Relaxed surfaces of La3HfGa3Al2O14 (P321)

Miller indices refer to the conventional cell with roughly a = 8.2 Å, c = 5.1 Å. A slab's termination, or an adsorbate's site, needn't be the most stable one. Unless it was free, the lattice is the bulk crystal's, which may come from another functional.

A (10-10) slab (4 Al, 6 Ga, 2 Hf, 6 La and 28 O atoms), relaxed in r2SCAN:
46
Lattice="5.1236 0 0 0 8.2646 0 0 0 30.447" pbc="T T F"
O 1.977 7.125 7.932
La 0.132 6.259 8.697
Al 2.463 8.186 9.216
O 1.694 1.463 9.417
O 4.162 8.103 9.57
O 1.268 4.388 9.93
Ga 2.294 2.89 10.278
O 3.909 5.494 10.627
O 1.565 7.333 10.572
O 3.987 2.652 10.93
La 0.014 0.604 11.563
Hf 5.111 4.231 11.577
Ga 2.582 6.246 11.655
O 1.425 2.665 12.075
O 1.288 5.427 12.686
O 3.552 7.368 12.774
O 3.945 4.378 13.277
Ga 2.584 3.165 13.453
O 3.53 1.627 13.895
Al 2.771 0.041 14.045
O 1.038 0.043 14.064
La 0.014 5.934 14.685
O 1.566 3.52 14.947
O 3.558 7.652 15.5
La 5.109 1.801 15.762
Al 2.353 4.173 16.402
O 4.086 4.175 16.383
O 1.594 5.76 16.552
Ga 2.54 7.297 16.994
O 1.179 0.246 17.17
O 1.571 3.236 17.673
O 3.836 1.295 17.761
O 3.698 6.797 18.372
Ga 2.542 2.113 18.792
Hf 0.012 0.099 18.87
La 5.11 4.736 18.884
O 1.137 6.784 19.517
O 1.215 1.361 19.82
O 3.559 3.201 19.875
Ga 2.83 7.022 20.169
O 3.855 0.256 20.517
O 0.961 3.971 20.877
O 3.43 5.595 21.03
Al 2.66 4.054 21.231
La 4.992 2.127 21.751
O 3.147 2.993 22.515

A (10-10) slab (6 Al, 9 Ga, 3 Hf, 9 La and 42 O atoms), relaxed in r2SCAN with the first 27 atoms held:
69
Lattice="5.1236 0 0 0 8.2646 0 0 0 37.6044" pbc="T T F"
La 0 5.902 14.71
O 1.593 3.469 14.977
O 3.531 7.601 15.47
La 0 1.77 15.737
Al 2.372 4.132 16.416
O 4.108 4.132 16.416
O 1.593 5.71 16.562
Ga 2.562 7.233 17.015
O 1.24 0.245 17.156
O 1.593 3.218 17.71
O 3.884 1.303 17.767
O 3.884 6.717 18.191
Hf 0 0 18.802
Ga 2.562 2.064 18.802
La 0 4.725 18.802
O 1.24 6.717 19.413
O 1.24 1.303 19.837
O 3.531 3.218 19.894
O 3.884 0.245 20.448
Ga 2.562 7.233 20.59
O 3.531 5.71 21.043
O 1.016 4.132 21.188
Al 2.752 4.132 21.188
La 0 1.77 21.867
O 1.593 7.601 22.135
O 3.531 3.469 22.627
La 0 5.902 22.895
O 1.947 7.098 7.932
La 0.107 6.226 8.702
Al 2.438 8.154 9.22
O 1.674 1.432 9.436
O 4.137 8.068 9.571
O 1.253 4.358 9.943
Ga 2.28 2.861 10.291
O 3.89 5.454 10.636
O 1.536 7.293 10.568
O 3.971 2.627 10.946
La 5.122 0.575 11.568
Hf 5.1 4.205 11.591
Ga 2.56 6.215 11.653
O 1.411 2.639 12.09
O 1.281 5.394 12.704
O 3.533 7.344 12.753
O 3.948 4.341 13.305
Ga 2.582 3.129 13.456
O 3.529 1.591 13.886
O 1.021 0.028 14.046
Al 2.755 0.009 14.032
Al 2.369 0.009 23.572
O 4.103 0.028 23.558
O 1.595 1.591 23.718
Ga 2.541 3.129 24.148
O 1.176 4.341 24.299
O 3.843 5.394 24.9
O 1.59 7.344 24.851
O 3.713 2.639 25.514
La 0.002 0.575 26.037
Hf 0.024 4.205 26.013
Ga 2.564 6.215 25.952
O 1.153 2.627 26.659
O 1.234 5.454 26.968
O 3.587 7.293 27.037
Ga 2.844 2.861 27.314
O 3.87 4.358 27.661
O 0.987 8.068 28.033
O 3.449 1.432 28.169
Al 2.685 8.154 28.385
La 5.017 6.226 28.902
O 3.177 7.098 29.673
